Relaxed structures from a DFT study of trimethyl(pyrrolidino)silane adsorbed on amorphous Si3N4 with 4.3 NH2 and 4.3 NH per nm²

They can include metastable forms and reference structures, such as a clean host or a free molecule. Learned potentials proposed many of the starting structures, and made any amorphous part.

A slab (C7H45N47Si32), relaxed in r2SCAN+rVV10 with the first 39 atoms held:
131
Lattice="10.7284 0 0 0.5929 10.8538 0 0 0 33" pbc="T T F"
H 2.188 4.547 5
H 5.754 2.33 5.18
H 10.494 4.261 5.169
H 3.997 7.335 5.398
H 6.981 8.052 5.417
H 3.483 2.948 5.589
H 6.258 10.457 5.727
H 5.228 4.859 5.786
Si 1.007 4.577 5.898
H 1.956 8.568 6.009
H 10.335 1.802 6.179
N 3.734 6.919 6.282
Si 5.192 1.868 6.478
N 3.711 2.662 6.536
N 8.811 6.255 6.483
H 2.967 10.382 6.474
N 5.474 0.144 6.553
H 8.732 0.884 6.606
H 11.187 8.916 6.608
N 0.959 6.191 6.706
Si 7.428 7.49 6.714
N 8.138 0.096 6.828
Si 4.791 5.75 6.882
Si 2.231 7.385 6.867
N 10.335 8.554 7.019
N 1.193 3.546 7.276
Si 10.277 6.88 7.401
N 3.258 10.443 7.433
Si 10.619 2.415 7.501
N 6.178 6.616 7.522
Si 6.697 0.455 7.707
N 6.376 2.136 7.84
Si 2.889 3.427 7.774
Si 9.291 9.658 7.783
Si 8.696 4.95 7.914
N 7.897 8.588 7.904
N 9.094 3.269 7.985
N 3.942 4.813 8.137
N 2.371 7.853 8.543
Si 2.262 0.794 8.616
N 0.539 1.139 8.561
Si 3.485 9.26 8.629
Si 7.496 3.029 8.838
N 9.801 5.96 8.787
N 7.275 4.741 8.894
N 3.078 2.26 8.995
N 4.98 8.624 8.998
Si 6.638 8.918 9.039
Si 6.424 6.2 9.216
N 7.1 10.531 9.345
N 9.642 10.522 9.314
Si 3.917 5.097 9.822
N 3.428 10.558 9.807
Si 10.523 0.267 9.894
Si 1.963 7.068 10.099
N 7.033 7.592 10.103
N 5.013 6.282 10.25
N 2.291 5.345 10.265
Si 10.039 5.743 10.449
N 7.785 2.458 10.458
Si 8.424 10.339 10.511
Si 3.651 2.446 10.621
N 4.629 3.791 10.598
Si 4.703 7.944 10.614
N 0.966 9.681 10.598
N 10.526 4.111 10.825
N 11.109 7.054 10.754
N 3.036 7.993 11.138
N 4.74 1.268 11.241
N 10.475 1.352 11.27
Si 9.432 2.773 11.272
Si 4.377 10.705 11.263
Si 1.465 4.259 11.388
Si 10.641 8.575 11.421
N 8.962 8.864 11.375
Si 6.447 1.774 11.544
H 5.078 4.025 11.477
N 8.733 6.029 11.519
Si 7.92 7.512 11.545
N 2.217 2.689 11.574
N 5.257 9.276 11.592
Si 2.142 9.367 11.829
N 7.383 0.389 11.9
Si 1.265 1.395 12.223
H 8.556 5.31 12.212
N 2.941 10.832 12.314
H 5.792 9.128 12.441
H 7.851 10.671 12.724
N 6.19 2.853 12.845
N 8.999 3.207 12.901
N 0.867 8.805 12.865
N 1.607 4.954 12.955
N 7.038 7.649 13.04
H 1.288 5.901 13.107
H 6.902 3.475 13.194
H 6.361 6.924 13.247
H 8.567 2.454 13.426
H 5.352 2.799 13.398
H 9.829 3.486 13.415
H 1.004 8.14 13.623
H 1.335 4.351 13.72
N 0.781 1.816 13.836
H 7.635 7.768 13.85
H 3.591 6.638 13.982
H 10.698 1.299 14.157
H 9.813 6.104 14.243
H 3.813 8.964 14.194
H 1.526 1.663 14.507
H 9.841 9.235 14.769
C 3.736 6.939 15.023
C 3.697 8.474 15.162
C 9.838 5.952 15.327
H 1.803 9.6 15.262
H 4.672 6.503 15.38
H 10.358 5.009 15.516
H 2.149 5.505 15.52
N 1.554 7.536 15.639
H 8.807 5.82 15.668
C 2.536 6.471 15.847
C 2.313 8.784 15.779
H 4.496 8.847 15.806
C 9.752 8.979 15.829
H 8.692 8.893 16.084
Si 10.648 7.385 16.216
H 10.155 9.814 16.408
H 2.432 9.067 16.837
H 2.817 6.385 16.912
C 10.592 7.058 18.062
H 0.355 6.115 18.313
H 9.562 6.997 18.424
H 11.091 7.852 18.623

A slab (C7H45N47Si32), relaxed in r2SCAN+rVV10 with the first 39 atoms held:
131
Lattice="10.7284 0 0 0.5929 10.8538 0 0 0 33" pbc="T T F"
H 2.188 4.547 5
H 5.754 2.33 5.18
H 10.494 4.261 5.169
H 3.997 7.335 5.398
H 6.981 8.052 5.417
H 3.483 2.948 5.589
H 6.258 10.457 5.727
H 5.228 4.859 5.786
Si 1.007 4.577 5.898
H 1.956 8.568 6.009
H 10.335 1.802 6.179
N 3.734 6.919 6.282
Si 5.192 1.868 6.478
N 3.711 2.662 6.536
N 8.811 6.255 6.483
H 2.967 10.382 6.474
N 5.474 0.144 6.553
H 8.732 0.884 6.606
H 11.187 8.916 6.608
N 0.959 6.191 6.706
Si 7.428 7.49 6.714
N 8.138 0.096 6.828
Si 4.791 5.75 6.882
Si 2.231 7.385 6.867
N 10.335 8.554 7.019
N 1.193 3.546 7.276
Si 10.277 6.88 7.401
N 3.258 10.443 7.433
Si 10.619 2.415 7.501
N 6.178 6.616 7.522
Si 6.697 0.455 7.707
N 6.376 2.136 7.84
Si 2.889 3.427 7.774
Si 9.291 9.658 7.783
Si 8.696 4.95 7.914
N 7.897 8.588 7.904
N 9.094 3.269 7.985
N 3.942 4.813 8.137
N 2.371 7.853 8.543
Si 2.255 0.796 8.614
N 0.533 1.135 8.563
Si 3.484 9.261 8.633
Si 7.496 3.03 8.836
N 9.806 5.957 8.786
N 7.271 4.739 8.884
N 3.073 2.261 8.997
N 4.98 8.638 9.024
Si 6.643 8.91 9.041
Si 6.428 6.2 9.215
N 7.098 10.528 9.344
N 9.64 10.51 9.322
Si 3.916 5.104 9.821
N 3.411 10.561 9.809
Si 10.519 0.264 9.903
Si 1.958 7.073 10.107
N 7.055 7.581 10.082
N 5.014 6.285 10.243
N 2.291 5.351 10.27
Si 10.032 5.741 10.45
N 7.787 2.464 10.458
Si 8.414 10.33 10.514
Si 3.651 2.451 10.619
N 4.63 3.796 10.597
Si 4.707 7.939 10.633
N 0.952 9.678 10.624
N 10.531 4.113 10.837
N 11.1 7.056 10.768
N 4.737 1.269 11.233
N 3.033 7.993 11.154
N 10.478 1.354 11.274
Si 9.432 2.776 11.277
Si 4.372 10.708 11.252
Si 1.469 4.266 11.399
Si 10.617 8.574 11.437
N 8.934 8.86 11.399
Si 6.447 1.777 11.539
H 5.071 4.046 11.474
N 8.703 5.999 11.496
N 2.224 2.695 11.582
Si 7.897 7.488 11.556
N 5.279 9.285 11.595
Si 2.136 9.364 11.845
N 7.384 0.396 11.894
Si 1.268 1.401 12.226
H 8.627 5.327 12.252
N 2.944 10.827 12.32
H 5.531 9.1 12.557
H 7.845 10.683 12.719
N 6.195 2.823 12.869
N 8.997 3.198 12.911
N 0.851 8.814 12.889
N 1.618 4.982 12.959
N 6.991 7.473 13.011
H 1.305 5.937 13.063
H 6.881 3.491 13.181
H 5.309 2.856 13.343
H 8.549 2.436 13.411
H 9.844 3.416 13.427
H 6.778 6.579 13.425
H 0.949 8.15 13.643
H 1.339 4.415 13.748
H 7.063 8.199 13.722
N 0.787 1.844 13.83
H 5.41 0.02 14.049
H 10.733 1.306 14.184
H 9.588 10.463 14.159
H 4.343 8.448 14.337
H 1.543 1.775 14.501
H 3.763 10.768 14.824
H 9.204 7.533 14.88
H 8.132 0.883 15.055
C 5.927 10.615 15.114
C 9.285 10.803 15.153
C 4.432 8.76 15.383
N 6.711 9.39 15.407
C 4.479 10.282 15.488
H 6.108 7.363 15.61
H 9.603 0.164 15.72
H 5.702 0.632 15.67
C 9.143 7.841 15.927
H 3.605 8.313 15.938
C 5.795 8.36 15.933
Si 8.315 9.507 16.083
H 10.159 7.888 16.327
H 8.611 7.061 16.477
H 4.278 10.587 16.518
H 5.765 8.355 17.034
C 8.237 9.999 17.892
H 7.16 0.117 18.02
H 9.239 10.073 18.322
H 7.679 9.271 18.486

A slab (C7H45N47Si32), relaxed in r2SCAN+rVV10 with the first 39 atoms held:
131
Lattice="10.7284 0 0 0.5929 10.8538 0 0 0 33" pbc="T T F"
H 2.188 4.547 5
H 5.754 2.33 5.18
H 10.494 4.261 5.169
H 3.997 7.335 5.398
H 6.981 8.052 5.417
H 3.483 2.948 5.589
H 6.258 10.457 5.727
H 5.228 4.859 5.786
Si 1.007 4.577 5.898
H 1.956 8.568 6.009
H 10.335 1.802 6.179
N 3.734 6.919 6.282
Si 5.192 1.868 6.478
N 3.711 2.662 6.536
N 8.811 6.255 6.483
H 2.967 10.382 6.474
N 5.474 0.144 6.553
H 8.732 0.884 6.606
H 11.187 8.916 6.608
N 0.959 6.191 6.706
Si 7.428 7.49 6.714
N 8.138 0.096 6.828
Si 4.791 5.75 6.882
Si 2.231 7.385 6.867
N 10.335 8.554 7.019
N 1.193 3.546 7.276
Si 10.277 6.88 7.401
N 3.258 10.443 7.433
Si 10.619 2.415 7.501
N 6.178 6.616 7.522
Si 6.697 0.455 7.707
N 6.376 2.136 7.84
Si 2.889 3.427 7.774
Si 9.291 9.658 7.783
Si 8.696 4.95 7.914
N 7.897 8.588 7.904
N 9.094 3.269 7.985
N 3.942 4.813 8.137
N 2.371 7.853 8.543
Si 2.261 0.794 8.616
N 0.539 1.139 8.563
Si 3.485 9.26 8.629
Si 7.496 3.029 8.839
N 9.801 5.961 8.787
N 7.274 4.741 8.893
N 3.08 2.26 8.994
N 4.979 8.624 8.995
Si 6.637 8.919 9.037
Si 6.424 6.2 9.216
N 7.101 10.531 9.344
N 9.643 10.521 9.314
Si 3.917 5.097 9.822
N 3.425 10.558 9.808
Si 10.522 0.269 9.898
Si 1.964 7.068 10.099
N 7.03 7.593 10.101
N 5.013 6.281 10.249
N 2.291 5.346 10.265
N 7.785 2.461 10.46
Si 10.04 5.745 10.45
Si 8.425 10.336 10.511
Si 3.651 2.445 10.62
N 4.629 3.791 10.599
Si 4.705 7.944 10.611
N 0.962 9.686 10.615
N 10.527 4.112 10.824
N 11.111 7.055 10.755
N 3.037 7.992 11.137
N 4.739 1.268 11.241
N 10.472 1.356 11.272
Si 9.432 2.777 11.274
Si 4.376 10.706 11.263
Si 1.466 4.259 11.388
Si 10.641 8.572 11.427
N 8.962 8.862 11.373
Si 6.447 1.773 11.544
H 5.077 4.027 11.477
N 8.734 6.031 11.52
Si 7.917 7.512 11.543
N 2.216 2.687 11.571
N 5.256 9.277 11.589
Si 2.144 9.363 11.835
N 7.382 0.387 11.899
Si 1.265 1.394 12.223
H 8.564 5.315 12.218
N 2.941 10.83 12.317
H 5.807 9.133 12.429
H 7.852 10.669 12.722
N 6.194 2.846 12.85
N 9.005 3.217 12.905
N 0.874 8.787 12.877
N 1.615 4.936 12.957
N 7.018 7.648 13.023
H 6.894 3.489 13.185
H 1.364 5.891 13.163
H 6.298 6.954 13.19
H 8.563 2.47 13.43
H 5.346 2.81 13.39
H 9.846 3.476 13.411
H 1.018 8.065 13.574
H 1.413 4.319 13.731
N 0.785 1.818 13.837
H 3.893 6.443 13.78
H 7.605 7.702 13.846
H 3.794 8.765 14.008
H 10.697 1.312 14.157
H 9.67 6.795 14.371
H 1.527 1.655 14.508
C 4.086 6.752 14.812
C 3.851 8.267 14.977
H 5.098 6.445 15.089
H 9.841 8.412 15.063
C 9.716 7.355 15.311
H 1.857 9.145 15.335
H 2.752 5.115 15.393
H 4.657 8.752 15.532
H 0.237 4.334 15.59
N 1.909 7.043 15.63
C 3.036 6.115 15.72
C 2.517 8.376 15.745
H 8.761 7.232 15.83
Si 0.376 6.701 16.381
C 10.919 4.85 16.553
H 3.423 6.045 16.753
H 2.717 8.629 16.799
H 9.947 4.619 16.995
H 0.957 4.419 17.201
H 11.042 8.59 18.005
C 10.992 7.501 18.072
H 10.051 7.246 18.566
H 1.078 7.173 18.724

A slab (C7H45N47Si32), relaxed in r2SCAN+rVV10 with the first 39 atoms held:
131
Lattice="10.7284 0 0 0.5929 10.8538 0 0 0 33" pbc="T T F"
H 2.188 4.547 5
H 5.754 2.33 5.18
H 10.494 4.261 5.169
H 3.997 7.335 5.398
H 6.981 8.052 5.417
H 3.483 2.948 5.589
H 6.258 10.457 5.727
H 5.228 4.859 5.786
Si 1.007 4.577 5.898
H 1.956 8.568 6.009
H 10.335 1.802 6.179
N 3.734 6.919 6.282
Si 5.192 1.868 6.478
N 3.711 2.662 6.536
N 8.811 6.255 6.483
H 2.967 10.382 6.474
N 5.474 0.144 6.553
H 8.732 0.884 6.606
H 11.187 8.916 6.608
N 0.959 6.191 6.706
Si 7.428 7.49 6.714
N 8.138 0.096 6.828
Si 4.791 5.75 6.882
Si 2.231 7.385 6.867
N 10.335 8.554 7.019
N 1.193 3.546 7.276
Si 10.277 6.88 7.401
N 3.258 10.443 7.433
Si 10.619 2.415 7.501
N 6.178 6.616 7.522
Si 6.697 0.455 7.707
N 6.376 2.136 7.84
Si 2.889 3.427 7.774
Si 9.291 9.658 7.783
Si 8.696 4.95 7.914
N 7.897 8.588 7.904
N 9.094 3.269 7.985
N 3.942 4.813 8.137
N 2.371 7.853 8.543
Si 2.257 0.795 8.613
N 0.535 1.136 8.563
Si 3.486 9.259 8.629
Si 7.496 3.03 8.837
N 9.804 5.958 8.788
N 7.272 4.739 8.885
N 3.074 2.26 8.996
N 4.98 8.631 9.01
Si 6.642 8.913 9.041
Si 6.429 6.201 9.217
N 7.098 10.53 9.343
N 9.639 10.518 9.32
Si 3.917 5.104 9.821
N 3.417 10.559 9.805
Si 10.52 0.266 9.9
Si 1.959 7.073 10.105
N 7.049 7.587 10.091
N 5.016 6.284 10.247
N 2.291 5.352 10.27
N 7.787 2.46 10.459
Si 10.028 5.741 10.452
Si 8.415 10.338 10.514
Si 3.65 2.454 10.618
N 4.632 3.796 10.593
Si 4.708 7.941 10.622
N 0.957 9.678 10.612
N 10.528 4.115 10.844
N 11.101 7.055 10.766
N 3.037 7.996 11.146
N 4.734 1.274 11.24
Si 4.371 10.712 11.25
N 10.479 1.353 11.273
Si 9.431 2.774 11.284
Si 1.468 4.268 11.401
Si 10.625 8.577 11.43
N 8.944 8.868 11.393
Si 6.444 1.781 11.539
H 5.078 4.036 11.47
N 8.694 6.001 11.492
N 2.223 2.699 11.578
Si 7.909 7.501 11.56
N 5.272 9.29 11.582
Si 2.141 9.368 11.834
N 7.373 0.394 11.901
Si 1.27 1.404 12.222
H 8.644 5.361 12.277
N 2.941 10.832 12.312
H 5.675 9.148 12.496
H 7.798 10.663 12.709
N 6.196 2.852 12.848
N 8.999 3.177 12.921
N 0.862 8.816 12.878
N 1.625 4.987 12.958
H 1.332 5.948 13.058
N 7.074 7.546 13.051
H 6.902 3.494 13.173
H 8.552 2.409 13.412
H 5.335 2.851 13.369
H 9.851 3.38 13.437
H 6.48 6.796 13.367
H 0.969 8.152 13.631
H 1.335 4.429 13.75
H 7.11 8.321 13.703
N 0.805 1.868 13.826
H 9.649 10.591 14.055
H 4.224 0.765 14.201
H 0.081 1.282 14.226
H 4.366 8.484 14.187
H 1.597 1.859 14.459
H 9.363 8.348 14.474
H 7.026 0.853 14.712
C 9.386 10.429 15.102
C 4.201 0.697 15.29
C 4.444 8.489 15.277
C 7.383 0.105 15.425
C 9.314 8.916 15.403
N 7.116 9.764 15.405
H 3.155 0.79 15.597
H 4.857 7.527 15.59
H 9.543 0.076 15.718
H 4.752 1.542 15.71
H 3.425 8.548 15.672
H 7.524 7.734 15.884
Si 5.448 9.924 15.924
C 7.941 8.731 16.048
H 10.122 8.573 16.052
H 7.387 0.577 16.423
H 8.009 8.895 17.137
C 5.345 9.924 17.797
H 4.322 10.131 18.124
H 5.632 8.959 18.221
H 5.991 10.686 18.238
